Relaxed crystal structures

Cu2MnHfS4 (R-3m), relaxed in r2SCAN+rVV10:
{"group": "R-3m", "cell": {"a": 3.705, "c": 35.998}, "sites": [["Cu", "6c", 0, 0, 0.3917], ["Mn", "3a", 0, 0, 0], ["Hf", "3b", 0, 0, 0.5], ["S", "6c", 0, 0, 0.1271], ["S", "6c", 0, 0, 0.2909]]}

Cu2MnHfS4 (C2/m), relaxed in r2SCAN+rVV10:
{"group": "C2/m", "cell": {"a": 13.785, "b": 3.663, "c": 6.463, "beta": 117.7}, "sites": [["Hf", "2a", 0, 0, 0], ["Mn", "2d", 0, 0.5, 0.5], ["S", "4i", 0.1173, 0, 0.7824], ["S", "4i", 0.6165, 0, 0.2845], ["Cu", "4i", 0.305, 0, 0.9532]]}

Cu2MnHfS4 (P21/m), relaxed in r2SCAN+rVV10:
{"group": "P2_1/m", "cell": {"a": 13.235, "b": 3.723, "c": 6.045, "beta": 91.26}, "sites": [["Hf", "2e", 0.1241, 0.75, 0.028], ["Mn", "2e", 0.451, 0.75, 0.1653], ["S", "2e", 0.0343, 0.25, 0.2436], ["S", "2e", 0.2762, 0.75, 0.2741], ["S", "2e", 0.5519, 0.25, 0.2403], ["S", "2e", 0.8073, 0.75, 0.2164], ["Cu", "2e", 0.1933, 0.25, 0.4016], ["Cu", "2e", 0.718, 0.25, 0.3299]]}

Cu2MnHfS4 (P21/c), relaxed in r2SCAN+rVV10:
{"group": "P2_1/c", "cell": {"a": 7.451, "b": 6.036, "c": 12.528, "beta": 90.18}, "sites": [["Hf", "4e", 0.8664, -0.0145, 0.1308], ["Mn", "4e", 0.3816, 0.9823, 0.142], ["S", "4e", 0.1241, 0.2325, 0.0442], ["S", "4e", 0.6251, 0.2283, 0.0385], ["S", "4e", 0.8801, 0.2715, 0.284], ["S", "4e", 0.3689, 0.266, 0.2846], ["Cu", "4e", 0.8811, 0.3817, 0.949], ["Cu", "4e", 0.3621, 0.3984, 0.9453]]}

Cu2MnHfS4 (Pc), relaxed in r2SCAN+rVV10:
{"group": "Pc", "cell": {"a": 6.144, "b": 7.578, "c": 6.363, "beta": 89.81}, "sites": [["Hf", "2a", 0, 0.8723, 0], ["Cu", "2a", 0.7765, 0.3701, 0.0259], ["Mn", "2a", 0.3998, 0.3843, 0.6894], ["Cu", "2a", 0.3951, 0.8806, 0.6889], ["S", "2a", 0.2423, 0.879, 0.3413], ["S", "2a", 0.2508, 0.3606, 0.3488], ["S", "2a", 0.766, 0.8926, 0.6822], ["S", "2a", 0.7796, 0.3658, 0.6747]]}

Cu2MnHfS4 (Pc), relaxed in r2SCAN+rVV10:
{"group": "Pc", "cell": {"a": 6.009, "b": 7.441, "c": 6.359, "beta": 90.04}, "sites": [["Hf", "2a", 0, 0.8658, 0], ["Mn", "2a", 0.9343, 0.3805, 0.0072], ["Cu", "2a", 0.3787, 0.3661, 0.6581], ["Cu", "2a", 0.3871, 0.8795, 0.6873], ["S", "2a", 0.2401, 0.8734, 0.3422], ["S", "2a", 0.2363, 0.3762, 0.3279], ["S", "2a", 0.7614, 0.8856, 0.6734], ["S", "2a", 0.7519, 0.3637, 0.6655]]}

Cu2MnHfS4 (C2/c), relaxed in r2SCAN+rVV10:
{"group": "C2/c", "cell": {"a": 12.024, "b": 7.522, "c": 6.317, "beta": 90.19}, "sites": [["Hf", "4e", 0, 0.8797, 0.25], ["Mn", "4e", 0, 0.3955, 0.25], ["S", "8f", 0.1213, 0.873, 0.5785], ["S", "8f", 0.1161, 0.3677, 0.5819], ["Cu", "8f", 0.1961, 0.8866, 0.9152]]}

Cu2MnHfS4 (Pna21), relaxed in r2SCAN+rVV10:
{"group": "Pna2_1", "cell": {"a": 6.377, "b": 7.417, "c": 12.028}, "sites": [["Hf", "4a", 0.5803, 0.1178, 0], ["Mn", "4a", 0.5885, 0.6338, 0.9651], ["Cu", "4a", 0.2393, 0.6197, 0.1928], ["Cu", "4a", 0.2641, 0.1191, 0.188], ["S", "4a", 0.9167, 0.1258, 0.1216], ["S", "4a", 0.9154, 0.6325, 0.1142], ["S", "4a", 0.2546, 0.1347, 0.8799], ["S", "4a", 0.2479, 0.6102, 0.8744]]}

Cu2MnHfS4 (Cc), relaxed in r2SCAN+rVV10:
{"group": "Cc", "cell": {"a": 12.002, "b": 7.426, "c": 6.386, "beta": 90.17}, "sites": [["Hf", "4a", 0, 0.8683, 0], ["Mn", "4a", 0.9662, 0.3844, 0.0064], ["Cu", "4a", 0.1934, 0.3693, 0.6641], ["Cu", "4a", 0.1884, 0.8684, 0.6826], ["S", "4a", 0.1225, 0.8771, 0.3365], ["S", "4a", 0.1158, 0.3822, 0.3385], ["S", "4a", 0.8808, 0.8837, 0.6732], ["S", "4a", 0.8752, 0.3606, 0.6661]]}

Cu2MnHfS4 (Pc), relaxed in r2SCAN+rVV10:
{"group": "Pc", "cell": {"a": 6.547, "b": 7.346, "c": 6.345, "beta": 109.03}, "sites": [["Hf", "2a", 0, 0.863, 0], ["Mn", "2a", 0.966, 0.3902, 1.0007], ["Cu", "2a", 0.4343, 0.8731, 0.1498], ["Cu", "2a", 0.3961, 0.3711, 0.1306], ["S", "2a", 0.2548, 0.8812, 0.7597], ["S", "2a", 0.2565, 0.3726, 0.7468], ["S", "2a", 0.7893, 0.8757, 0.2682], ["S", "2a", 0.7627, 0.3682, 0.2612]]}

Cu2MnHfS4 (Pmn21), relaxed in r2SCAN+rVV10:
{"group": "Pmn2_1", "cell": {"a": 3.661, "b": 13.515, "c": 5.976}, "sites": [["Hf", "2a", 0, 0.1199, 0], ["Cu", "2a", 0, 0.3096, 0.8596], ["Mn", "2a", 0, 0.4472, 0.291], ["Cu", "2a", 0, 0.8166, 0.8682], ["S", "2a", 0, 0.27, 0.2389], ["S", "2a", 0, 0.4537, 0.6917], ["S", "2a", 0, 0.8016, 0.2502], ["S", "2a", 0, 0.9704, 0.7114]]}

Cu2MnHfS4 (Pmc21), relaxed in r2SCAN+rVV10:
{"group": "Pmc2_1", "cell": {"a": 3.648, "b": 6.567, "c": 11.993}, "sites": [["Cu", "2a", 0, 0.0232, 0], ["Cu", "2b", 0.5, 0.2305, 0.2429], ["Mn", "2a", 0, 0.369, 0.5542], ["Hf", "2b", 0.5, 0.1637, 0.8163], ["S", "2a", 0, 0.0156, 0.1914], ["S", "2a", 0, 0.3374, 0.9246], ["S", "2b", 0.5, 0.1637, 0.433], ["S", "2b", 0.5, 0.4564, 0.6764]]}

Cu2MnHfS4 (Pc), relaxed in r2SCAN+rVV10:
{"group": "Pc", "cell": {"a": 7.35, "b": 6.499, "c": 11.992, "beta": 90.01}, "sites": [["Cu", "2a", 0, 0.0338, 0], ["Cu", "2a", 0.4706, 0.0597, -0.0039], ["Cu", "2a", 0.2252, 0.207, 0.2325], ["Cu", "2a", 0.7302, 0.1772, 0.2488], ["Mn", "2a", -0.0396, 0.3607, 0.5562], ["Hf", "2a", 0.4932, 0.3413, 0.5563], ["Hf", "2a", 0.2201, 0.1872, 0.8142], ["Mn", "2a", 0.7368, 0.223, 0.8079], ["S", "2a", -0.0187, -0.0077, 0.1886], ["S", "2a", 0.4778, 0.9845, 0.1855], ["S", "2a", -0.019, 0.3511, 0.925], ["S", "2a", 0.4754, 0.3663, 0.9177], ["S", "2a", 0.2391, 0.1517, 0.4266], ["S", "2a", 0.7274, 0.1505, 0.4389], ["S", "2a", 0.2263, 0.4749, 0.6674], ["S", "2a", 0.7233, 0.5061, 0.6728]]}
